Crystal record: Cd3PFI2 (Pm)

This crystal was built from Cd3PClI2 (Pm; itself a constructed crystal) by replacing Cl by F.

How was it computed?
Structure relaxed by PBEsol in our DFT code. Relaxed separately: the hybrid HSE06 (our DFT code) and r2SCAN (our DFT code).

Computing times, on virtual CPUs of a shared AMD EPYC server
Method | k-points | One run
PBEsol (our DFT code) | 4×6×4 | 61 s on 1 CPU
r2SCAN (our DFT code) | 4×6×4 | 45 s on 1 CPU
MS-PBEl (VASP) | 4×6×4 | not given
DSH (VASP) | 2×3×2 | not given
HSE06 (our DFT code) | 3×4×3 | 58 s on 2 CPUs
One run is the wall time to compute the 7-atom cell from scratch, at fixed geometry with those k-points, plus any analysis of its bands, orbitals and charges, which differs between methods. One run of DSH (VASP) leaves out the run for its permittivity. Semilocal runs correct the energies, forces and stresses of HSE06 (our DFT code) for a coarse k-mesh, and a single run's time leaves them out.

Spin-orbit coupling is left out of the properties listed below, though the crystal holds I. The formation energy's elemental references include the I2 molecule and orthorhombic P. The HSE06 k-mesh is coarse, which can put its gap about 0.05 eV off. A review of the runs doubts the volume per atom and band gap from r2SCAN (our DFT code), as this method may have relaxed the cell to another structure than the given one.

What does the calculation predict?
Property | PBEsol | HSE06 | r2SCAN
Band gap (eV) | 0.69 | 1.57 | 1.07
Formation energy (eV/atom) | −0.731 | −0.839 | −0.882
Volume per atom (Å³) | 31.67 | 33.16 | 31.10
Bulk modulus (GPa) | 21 | n/a | n/a
Harmonic-mean electron mass (m_e) | 0.187 | 0.243 | 0.208
Harmonic-mean hole mass (m_e) | n/a | 0.39 | n/a

In PBEsol the gap is direct. The hybrid DSH in the program VASP disagrees on the band gap, giving 2.31 eV. The machine-learned potential PET-MAD-S 1.6+D3(BJ) has no result, as it relaxes the crystal to another structure.

What is known of its stability?
At 0 K, PBEsol finds a vibration that is very soft or unstable.

Where are the atoms?
The crystal is monoclinic (Pm). Its primitive cell in JSON:
{"lattice_angstrom": [[6.648, 0.0, 0.6762], [0.0, 4.254, 0.0], [0.7181, 0.0, 7.9125]], "species": ["P", "F", "Cd", "Cd", "Cd", "I", "I"], "fractional": [[0.8504, 0.0, 0.3154], [0.334, 0.5, 0.3519], [0.0031, 0.0, 0.0066], [0.4907, 0.0, 0.2807], [0.9856, 0.5, 0.401], [0.4293, 0.0, 0.9454], [0.9401, 0.5, 0.7791]]}